Relaxed crystal structures

RbAu (P42/nmc), relaxed in r2SCAN:
{"group": "P4_2/nmc", "origin": 1, "cell": {"a": 9.151, "c": 6.947}, "sites": [["Rb", "8g", 0, 0.2812, 0.6329], ["Au", "8g", 0, 0.1737, 0.1289]]}

KAu (P63/mmc), relaxed in r2SCAN:
{"group": "P6_3/mmc", "cell": {"a": 4.538, "c": 8.262}, "sites": [["K", "2a", 0, 0, 0], ["Au", "2c", "1/3", "2/3", 0.25]]}

CsKAu2 (C2/c), relaxed in r2SCAN:
{"group": "C2/c", "cell": {"a": 14.627, "b": 6.899, "c": 13.283, "beta": 119.99}, "sites": [["Cs", "8f", 0.3603, 0.6673, 0.3562], ["K", "8f", 0.6398, 0.9325, 0.4484], ["Au", "8f", 0.428, 0.1799, 0.3129], ["Au", "8f", 0.6002, 0.4511, 0.3628]]}
